Relaxed surfaces of ThTe2I2 (C2/m)

Miller indices refer to the conventional cell with roughly a = 7.6 Å, b = 14.3 Å, c = 7.7 Å, beta = 111.3°. A slab's termination, or an adsorbate's site, needn't be the most stable one. Unless it was free, the lattice is the bulk crystal's, which may come from another functional.

A (001) slab (12 I, 12 Te and 6 Th atoms), relaxed in r2SCAN+rVV10 with the first 10 atoms held:
30
Lattice="7.6643 0 0 -3.8322 7.2076 0 0 0 35.1038" pbc="T T F"
Te 4.848 0 15.067
I -0.283 3 15.701
I 3.549 4.207 15.701
Te 2.621 0 16.67
Th 4.924 2.05 17.552
Th 1.092 5.158 17.552
Te 7.226 0 18.434
I 2.467 3 19.402
I -1.366 4.207 19.402
Te 5 0 20.037
Te 7.567 0 7.817
I 2.453 2.995 8.414
I -1.379 4.213 8.414
Te 5.363 0 9.437
Th -0.001 2.051 10.286
Th 3.832 5.157 10.286
Te 2.298 0 11.176
I 5.211 3.006 12.14
I 1.378 4.202 12.14
Te 0.071 0 12.774
Te 2.112 0 22.329
I 4.637 3.006 22.964
I 0.805 4.202 22.964
Te 7.549 0 23.927
Th 2.184 2.051 24.818
Th -1.649 5.157 24.818
Te 4.485 0 25.666
I -0.27 2.995 26.689
I 3.562 4.213 26.689
Te 2.28 0 27.287
